Relaxed surfaces of C15Hf30SbBr28TeAu (Cm)

Miller indices refer to the conventional cell with roughly a = 18.1 Å, b = 17.4 Å, c = 11.8 Å, beta = 80.2°. A slab's termination, or an adsorbate's site, needn't be the most stable one. Unless it was free, the lattice is the bulk crystal's, which may come from another functional.

A (001) slab with H added as an adsorbate (1 Au, 28 Br, 15 C, 1 H, 30 Hf, 1 Sb and 1 Te atoms), relaxed in r2SCAN with the first 60 atoms held:
77
Lattice="12.5248 0 0 -0.4823 12.5155 0 0 0 23.9761" pbc="T T F"
Te 2.411 9.731 6.198
Br 1.905 0.6 6.407
Br 11.067 1.403 6.405
Br 7.709 2.237 6.416
Br 4.335 3.056 6.414
Br 0.954 3.899 6.411
Br 10.103 4.726 6.416
Br 6.743 5.564 6.416
Br 3.382 6.353 6.422
Br -0.033 7.197 6.418
Br 9.156 8.066 6.414
Br 5.824 8.891 6.422
Br 11.516 10.589 6.407
Br 8.184 11.412 6.411
Br 4.85 12.271 6.418
Hf 12.512 0.012 8.325
Hf 9.149 0.837 8.337
Hf 5.772 1.665 8.341
Hf 2.401 2.482 8.334
Hf 11.558 3.341 8.337
Hf 8.183 4.178 8.345
Hf 4.811 5.011 8.341
Hf 1.448 5.84 8.333
Hf 10.601 6.683 8.341
Hf 7.221 7.515 8.341
Hf 3.824 8.372 8.304
Hf 0.52 9.196 8.289
Hf 9.654 10.02 8.334
Hf 6.263 10.844 8.333
Hf 2.874 11.642 8.289
C 7.227 0.282 9.483
C 3.849 1.117 9.484
C 0.478 1.95 9.483
C 9.63 2.786 9.484
C 6.259 3.615 9.487
C 2.886 4.443 9.478
C 12.039 5.283 9.483
C 8.671 6.122 9.487
C 5.301 6.95 9.476
C 1.92 7.784 9.47
C 11.074 8.626 9.484
C 7.714 9.461 9.478
C 4.338 10.297 9.47
C 0.953 11.135 9.473
C 10.112 11.962 9.483
Hf 1.929 0.548 10.625
Hf 11.08 1.39 10.624
Hf 7.706 2.225 10.63
Hf 4.333 3.077 10.633
Hf 0.967 3.903 10.628
Hf 10.116 4.73 10.63
Hf 6.746 5.56 10.638
Hf -0.002 7.236 10.628
Hf 9.134 8.067 10.633
Hf 2.425 9.718 10.65
Hf 11.569 10.567 10.625
Hf 8.179 11.399 10.628
Hf 4.811 12.239 10.628
Hf 3.38 6.427 10.667
Hf 5.751 8.891 10.667
Br 12.52 0.005 12.541
Br 9.159 0.847 12.545
Br 5.784 1.668 12.546
Br 2.402 2.516 12.544
Br 11.551 3.332 12.544
Br 4.832 4.975 12.544
Br 1.409 5.819 12.535
Br 10.601 6.672 12.545
Br 7.263 7.494 12.546
Br 0.436 9.189 12.53
Br 9.623 10.019 12.545
Br 6.288 10.891 12.538
Br 2.877 11.732 12.53
Br 8.192 4.169 12.55
Sb 3.85 8.363 12.726
Au 3.569 7.67 15.223
H 3.371 7.147 16.714

A (001) slab (1 Au, 28 Br, 15 C, 30 Hf, 1 Sb and 1 Te atoms), relaxed in r2SCAN with the first 60 atoms held:
76
Lattice="12.5248 0 0 -0.4823 12.5155 0 0 0 23.9761" pbc="T T F"
Te 2.411 9.731 6.198
Br 1.905 0.6 6.407
Br 11.067 1.403 6.405
Br 7.709 2.237 6.416
Br 4.335 3.056 6.414
Br 0.954 3.899 6.411
Br 10.103 4.726 6.416
Br 6.743 5.564 6.416
Br 3.382 6.353 6.422
Br -0.033 7.197 6.418
Br 9.156 8.066 6.414
Br 5.824 8.891 6.422
Br 11.516 10.589 6.407
Br 8.184 11.412 6.411
Br 4.85 12.271 6.418
Hf 12.512 0.012 8.325
Hf 9.149 0.837 8.337
Hf 5.772 1.665 8.341
Hf 2.401 2.482 8.334
Hf 11.558 3.341 8.337
Hf 8.183 4.178 8.345
Hf 4.811 5.011 8.341
Hf 1.448 5.84 8.333
Hf 10.601 6.683 8.341
Hf 7.221 7.515 8.341
Hf 3.824 8.372 8.304
Hf 0.52 9.196 8.289
Hf 9.654 10.02 8.334
Hf 6.263 10.844 8.333
Hf 2.874 11.642 8.289
C 7.227 0.282 9.483
C 3.849 1.117 9.484
C 0.478 1.95 9.483
C 9.63 2.786 9.484
C 6.259 3.615 9.487
C 2.886 4.443 9.478
C 12.039 5.283 9.483
C 8.671 6.122 9.487
C 5.301 6.95 9.476
C 1.92 7.784 9.47
C 11.074 8.626 9.484
C 7.714 9.461 9.478
C 4.338 10.297 9.47
C 0.953 11.135 9.473
C 10.112 11.962 9.483
Hf 1.929 0.548 10.625
Hf 11.08 1.39 10.624
Hf 7.706 2.225 10.63
Hf 4.333 3.077 10.633
Hf 0.967 3.903 10.628
Hf 10.116 4.73 10.63
Hf 6.746 5.56 10.638
Hf -0.002 7.236 10.628
Hf 9.134 8.067 10.633
Hf 2.425 9.718 10.65
Hf 11.569 10.567 10.625
Hf 8.179 11.399 10.628
Hf 4.811 12.239 10.628
Hf 3.38 6.427 10.667
Hf 5.751 8.891 10.667
Br 12.52 0.005 12.547
Br 1.404 5.809 12.543
Br 0.429 9.192 12.538
Br 6.292 10.89 12.543
Br 2.874 11.733 12.538
Br 9.16 0.844 12.55
Br 5.785 1.665 12.552
Br 2.402 2.513 12.551
Br 11.552 3.33 12.55
Br 8.194 4.167 12.555
Br 4.834 4.962 12.553
Br 10.602 6.671 12.552
Br 7.271 7.494 12.553
Br 9.624 10.018 12.551
Sb 3.846 8.352 12.678
Au 3.877 8.278 15.186

A (001) slab with OH added as an adsorbate (1 Au, 28 Br, 15 C, 1 H, 30 Hf, 1 O, 1 Sb and 1 Te atoms), relaxed in r2SCAN with the first 60 atoms held:
78
Lattice="12.5248 0 0 -0.4823 12.5155 0 0 0 23.9761" pbc="T T F"
Te 2.411 9.731 6.198
Br 1.905 0.6 6.407
Br 11.067 1.403 6.405
Br 7.709 2.237 6.416
Br 4.335 3.056 6.414
Br 0.954 3.899 6.411
Br 10.103 4.726 6.416
Br 6.743 5.564 6.416
Br 3.382 6.353 6.422
Br -0.033 7.197 6.418
Br 9.156 8.066 6.414
Br 5.824 8.891 6.422
Br 11.516 10.589 6.407
Br 8.184 11.412 6.411
Br 4.85 12.271 6.418
Hf 12.512 0.012 8.325
Hf 9.149 0.837 8.337
Hf 5.772 1.665 8.341
Hf 2.401 2.482 8.334
Hf 11.558 3.341 8.337
Hf 8.183 4.178 8.345
Hf 4.811 5.011 8.341
Hf 1.448 5.84 8.333
Hf 10.601 6.683 8.341
Hf 7.221 7.515 8.341
Hf 3.824 8.372 8.304
Hf 0.52 9.196 8.289
Hf 9.654 10.02 8.334
Hf 6.263 10.844 8.333
Hf 2.874 11.642 8.289
C 7.227 0.282 9.483
C 3.849 1.117 9.484
C 0.478 1.95 9.483
C 9.63 2.786 9.484
C 6.259 3.615 9.487
C 2.886 4.443 9.478
C 12.039 5.283 9.483
C 8.671 6.122 9.487
C 5.301 6.95 9.476
C 1.92 7.784 9.47
C 11.074 8.626 9.484
C 7.714 9.461 9.478
C 4.338 10.297 9.47
C 0.953 11.135 9.473
C 10.112 11.962 9.483
Hf 1.929 0.548 10.625
Hf 11.08 1.39 10.624
Hf 7.706 2.225 10.63
Hf 4.333 3.077 10.633
Hf 0.967 3.903 10.628
Hf 10.116 4.73 10.63
Hf 6.746 5.56 10.638
Hf -0.002 7.236 10.628
Hf 9.134 8.067 10.633
Hf 2.425 9.718 10.65
Hf 11.569 10.567 10.625
Hf 8.179 11.399 10.628
Hf 4.811 12.239 10.628
Hf 3.38 6.427 10.667
Hf 5.751 8.891 10.667
Br 12.521 0.004 12.541
Br 9.159 0.846 12.545
Br 5.784 1.666 12.546
Br 2.402 2.514 12.544
Br 11.551 3.331 12.545
Br 4.833 4.972 12.547
Br 1.409 5.816 12.538
Br 10.602 6.672 12.545
Br 7.265 7.494 12.548
Br 0.441 9.188 12.531
Br 9.625 10.019 12.545
Br 6.289 10.888 12.539
Br 2.879 11.724 12.532
Br 8.192 4.169 12.551
Sb 3.856 8.351 12.717
Au 3.634 8.284 15.202
O 3.351 8.148 17.159
H 3.973 8.743 17.591
